Relaxed point defects in Ti2Sn3O10 (P-421m)

Each is one defect in a periodic cell, named by the atoms that it adds and removes. Nearby atoms may have rearranged, and its site needn't be the most stable one. Unless it was free, the lattice is the bulk crystal's, which may come from another functional.

Sn in place of one O atom (O79Sn25Ti16, charge +6), loosely relaxed in r2SCAN+rVV10:
120
Lattice="9.3584 0 0 0 9.3584 0 0 0 15.5417" pbc="T T T"
O 3.33 5.688 0.6
Ti 9.277 7.502 0.635
Ti 0.038 1.853 0.703
Ti 4.682 2.195 0.734
Ti 4.682 7.186 0.673
O 7.964 0.773 0.791
O 3.269 0.931 0.781
O 1.748 3.717 0.793
O 6.103 3.735 0.775
Sn 0.033 4.676 0.808
O 7.729 5.722 0.812
O 6.13 8.394 0.76
O 1.396 8.57 0.777
O 8.59 3.319 2.139
Ti 2.797 4.841 2.08
O 5.612 1.349 2.18
O 3.822 3.29 2.242
O 0.962 5.85 2.221
O 5.365 5.977 2.238
O 3.731 7.919 2.191
O 8.435 7.949 2.23
O 0.99 1.442 2.282
Ti 6.721 4.72 2.297
Ti 6.908 9.26 2.282
Ti 2.418 9.353 2.296
O 3.271 0.85 3.743
O 7.824 0.854 3.723
O 7.833 5.586 3.668
O 1.467 8.411 3.708
O 6.109 8.403 3.748
Sn 9.214 2.241 3.77
Sn 4.713 2.28 3.816
O 6.173 3.697 3.772
O 3.145 5.515 3.792
Sn 0.02 6.943 3.759
Sn 4.621 7.029 3.843
O 0.967 1.518 5.295
O 3.719 3.22 5.339
O 8.573 3.353 5.312
O 0.883 5.986 5.344
O 8.483 7.889 5.341
O 5.587 1.373 5.389
Sn 7.044 4.709 5.388
O 5.527 6.059 5.38
O 3.73 7.901 5.412
Sn 2.309 9.346 5.391
Sn 7.043 9.312 5.407
Sn 2.453 4.756 5.538
O 7.973 0.932 6.942
O 6.135 3.73 6.947
O 3.234 0.909 6.968
Sn 4.686 2.313 6.996
Sn 0.042 2.367 6.982
O 1.484 3.776 7.012
O 7.919 5.592 6.989
Sn 0.004 6.993 6.995
Sn 4.725 7.047 7.032
O 1.414 8.437 6.972
O 6.159 8.434 6.992
O 3.29 5.641 7.088
Sn 7.067 0.023 8.586
O 0.928 1.432 8.584
O 5.61 1.412 8.593
O 3.799 3.259 8.593
O 8.478 3.254 8.593
Sn 7.016 4.646 8.588
Sn 2.362 4.68 8.649
O 0.92 6.093 8.605
O 5.613 6.094 8.611
O 8.467 7.938 8.587
O 3.802 7.962 8.614
Sn 2.346 9.355 8.589
O 3.23 0.929 10.225
O 7.976 0.914 10.217
Sn 0.035 2.337 10.188
Sn 4.689 2.324 10.176
O 1.466 3.747 10.237
O 6.127 3.748 10.231
O 3.279 5.608 10.239
O 7.933 5.588 10.207
Sn 4.718 7.034 10.184
Sn 9.35 7.019 10.182
O 1.416 8.447 10.211
O 6.162 8.442 10.21
O 5.605 1.413 11.827
Sn 2.361 4.68 11.788
Sn 7.048 4.689 11.791
O 3.799 7.94 11.832
Sn 2.306 9.348 11.788
Sn 7.081 9.348 11.782
O 0.891 1.461 11.906
O 3.813 3.229 11.877
O 8.511 3.26 11.859
O 0.88 6.089 11.854
O 5.595 6.134 11.873
O 8.487 7.885 11.893
Ti 4.722 2.27 13.238
Ti 4.673 7.059 13.24
Ti 9.356 2.408 13.313
Ti 9.35 6.899 13.305
O 3.303 0.929 13.384
O 7.918 1.024 13.429
O 6.129 3.69 13.382
O 1.433 3.783 13.445
O 3.278 5.665 13.369
O 1.46 8.35 13.436
O 6.08 8.444 13.382
O 7.955 5.561 13.47
Ti 6.946 0.042 14.733
O 0.959 1.358 14.748
Ti 2.621 4.543 14.713
O 8.419 8.043 14.704
Ti 2.389 9.351 14.743
O 5.595 1.392 14.848
O 3.885 3.244 14.789
Ti 6.73 4.721 14.81
O 5.541 6.116 14.799
O 3.8 7.99 14.819
O 8.623 3.267 15.035
O 0.757 6.108 15.02

Sn in place of one O atom (O79Sn25Ti16, charge +3, atomic moments summing to 0.8 μB), loosely relaxed in r2SCAN+rVV10:
120
Lattice="9.3584 0 0 0 9.3584 0 0 0 15.5417" pbc="T T T"
Ti 4.651 2.338 0.636
O 3.312 5.647 0.639
Ti 4.754 7.075 0.6
O 3.322 0.866 0.702
Ti 9.281 2.328 0.71
O 6.079 3.753 0.721
Ti 9.284 7.016 0.702
O 6.087 8.467 0.74
O 7.896 0.959 0.779
O 1.463 3.864 0.792
O 7.907 5.598 0.759
O 1.482 8.387 0.753
O 1.05 1.37 1.885
Ti 2.582 4.841 2.038
O 8.443 3.336 2.12
Ti 6.853 4.647 2.11
O 8.405 7.983 2.144
Ti 2.531 9.289 2.071
Ti 6.895 0.047 2.167
O 5.565 1.416 2.181
O 3.708 3.292 2.176
O 5.62 6.077 2.161
O 3.743 7.883 2.204
O 0.918 6.039 2.301
O 7.802 0.833 3.736
O 3.193 0.896 3.723
Sn 0.332 1.321 3.735
O 6.098 3.818 3.717
Sn 0.239 4.062 3.658
O 3.269 5.529 3.719
O 6.09 8.455 3.723
Sn 4.642 2.364 3.756
O 8.048 5.483 3.76
Sn 4.729 6.977 3.757
Sn 9.304 7.172 3.76
O 1.262 8.748 3.755
O 8.482 3.311 5.337
O 0.921 6.201 5.322
O 3.767 7.832 5.347
O 5.532 1.455 5.359
O 3.718 3.245 5.368
Sn 6.958 4.65 5.402
Sn 2.409 4.776 5.416
O 5.604 6.119 5.383
O 8.406 7.971 5.388
Sn 2.482 9.327 5.444
Sn 6.916 9.353 5.39
O 1.05 1.393 5.592
O 7.892 0.964 6.936
O 3.345 0.851 7.037
Sn 4.666 2.36 7.011
Sn 9.333 2.395 7
O 6.094 3.774 7.003
O 1.399 3.85 6.968
O 3.277 5.609 7.018
O 7.924 5.601 6.963
Sn 4.7 7.031 7.029
Sn 9.347 7.04 6.994
O 1.482 8.403 6.983
O 6.08 8.479 7.006
Sn 7.036 0.05 8.589
O 0.908 1.451 8.584
O 5.608 1.471 8.606
O 3.735 3.258 8.596
O 8.446 3.272 8.613
Sn 2.314 4.696 8.608
Sn 7.034 4.707 8.599
O 0.888 6.127 8.606
O 5.608 6.123 8.608
O 3.761 7.927 8.616
O 8.452 7.969 8.585
Sn 2.32 9.354 8.606
O 3.249 0.925 10.199
O 7.939 0.923 10.215
Sn 0.013 2.346 10.208
Sn 4.673 2.358 10.198
O 1.424 3.788 10.218
O 6.095 3.792 10.194
O 3.256 5.607 10.199
O 7.925 5.613 10.217
Sn 4.692 7.037 10.206
Sn 9.34 7.05 10.208
O 1.42 8.465 10.222
O 6.117 8.465 10.189
Sn 2.357 0.026 11.795
Sn 7.002 0.002 11.791
O 0.896 1.45 11.847
O 5.571 1.457 11.842
O 3.78 3.244 11.845
O 8.45 3.24 11.837
Sn 2.356 4.707 11.788
Sn 7 4.678 11.789
O 0.89 6.139 11.849
O 5.574 6.135 11.846
O 3.787 7.93 11.843
O 8.459 7.933 11.861
Ti 4.668 2.346 13.314
Ti 9.329 2.33 13.312
Ti 0.008 7.016 13.318
Ti 4.619 6.994 13.313
O 3.277 0.93 13.406
O 7.947 0.947 13.396
O 1.395 3.753 13.359
O 6.075 3.757 13.403
O 3.262 5.623 13.399
O 7.948 5.634 13.379
O 1.406 8.415 13.382
O 6.092 8.444 13.41
Ti 2.238 0.022 14.775
Ti 7.014 0.005 14.772
O 0.913 1.431 14.767
O 5.596 1.449 14.811
O 3.735 3.238 14.81
O 8.457 3.293 14.768
Ti 2.216 4.636 14.776
Ti 7.078 4.686 14.764
O 0.879 6.098 14.813
O 5.62 6.126 14.797
O 3.787 7.931 14.798
O 8.451 7.952 14.84

Sn in place of one O atom (O79Sn25Ti16, charge +5, atomic moments summing to 0.7 μB), loosely relaxed in r2SCAN+rVV10:
120
Lattice="9.3584 0 0 0 9.3584 0 0 0 15.5417" pbc="T T T"
O 7.88 0.752 0.74
O 3.279 0.903 0.745
Ti 9.293 1.817 0.678
Ti 4.629 2.245 0.698
O 6.09 3.75 0.748
Sn 0.201 4.589 0.729
O 3.174 5.514 0.738
O 7.864 5.641 0.745
Ti 4.694 7.155 0.699
Ti 9.289 7.423 0.683
O 6.061 8.416 0.74
O 1.384 8.547 0.745
O 8.551 3.286 2.04
O 0.91 6.031 2.088
O 0.989 1.434 2.16
O 5.594 1.395 2.159
O 3.755 3.287 2.176
O 5.509 6.055 2.185
O 3.732 7.922 2.178
O 8.394 7.971 2.203
Ti 6.924 0.014 2.307
Ti 6.803 4.71 2.256
Ti 2.405 9.344 2.274
Ti 2.632 4.778 2.394
O 3.239 0.875 3.714
O 7.907 0.943 3.662
Sn 0.034 2.389 3.739
O 6.135 3.744 3.717
O 1.493 3.836 3.651
O 7.889 5.544 3.659
O 1.447 8.431 3.677
O 6.136 8.485 3.741
Sn 4.679 2.312 3.788
O 3.284 5.635 3.829
Sn 9.345 6.974 3.752
Sn 4.713 7.077 3.815
O 0.916 1.446 5.318
O 3.761 3.246 5.342
O 8.487 3.273 5.328
O 0.899 6.085 5.338
O 8.46 7.93 5.326
Sn 7.072 0.031 5.386
O 5.604 1.418 5.351
Sn 2.307 4.646 5.415
Sn 7.044 4.687 5.372
O 5.619 6.12 5.351
O 3.776 7.958 5.366
Sn 2.307 9.344 5.375
O 6.12 3.757 6.947
O 3.239 0.918 6.953
O 7.948 0.92 6.977
Sn 0.011 2.34 6.971
Sn 4.682 2.333 6.972
O 1.433 3.76 6.999
O 3.257 5.602 6.952
O 7.939 5.584 6.971
Sn 4.697 7.027 6.976
Sn 9.353 7.017 6.97
O 1.421 8.443 6.968
O 6.129 8.453 6.952
Sn 2.352 0.002 8.571
O 0.917 1.419 8.576
O 5.591 1.423 8.583
O 8.449 3.243 8.58
O 3.784 3.267 8.576
Sn 2.371 4.71 8.571
Sn 7.016 4.66 8.572
O 0.919 6.113 8.581
O 5.597 6.098 8.577
O 3.783 7.935 8.583
O 8.444 7.931 8.578
Sn 7.013 9.351 8.573
O 3.237 0.919 10.211
O 7.953 0.917 10.188
Sn 0.015 2.336 10.159
Sn 4.674 2.34 10.162
O 1.439 3.754 10.165
O 6.112 3.761 10.219
O 3.26 5.599 10.211
O 7.927 5.59 10.195
Sn 4.703 7.019 10.161
Sn 9.349 7.019 10.164
O 1.416 8.446 10.196
O 6.129 8.45 10.215
Sn 2.304 4.649 11.735
Sn 7.074 0.03 11.765
O 5.583 1.44 11.832
O 8.511 3.259 11.846
Sn 7.041 4.684 11.781
O 0.865 6.092 11.837
O 3.796 7.94 11.818
Sn 2.304 9.347 11.774
O 0.901 1.47 11.869
O 3.776 3.23 11.853
O 5.598 6.142 11.852
O 8.471 7.902 11.864
Ti 4.679 2.3 13.246
Ti 4.709 7.102 13.223
Ti 0.042 2.414 13.295
O 3.301 5.68 13.26
Ti 9.32 6.937 13.287
O 6.076 8.439 13.348
O 3.296 0.919 13.375
O 7.928 0.995 13.432
O 6.106 3.706 13.376
O 7.939 5.581 13.442
O 1.426 8.376 13.411
O 1.436 3.797 13.461
Ti 6.915 0.025 14.732
Ti 2.66 4.766 14.657
O 8.404 7.982 14.736
Ti 2.391 9.328 14.749
O 0.973 1.397 14.766
O 5.573 1.412 14.815
O 3.78 3.269 14.804
Ti 6.757 4.719 14.806
O 5.496 6.076 14.802
O 3.752 7.92 14.804
O 0.858 6.074 14.918
O 8.586 3.249 14.96
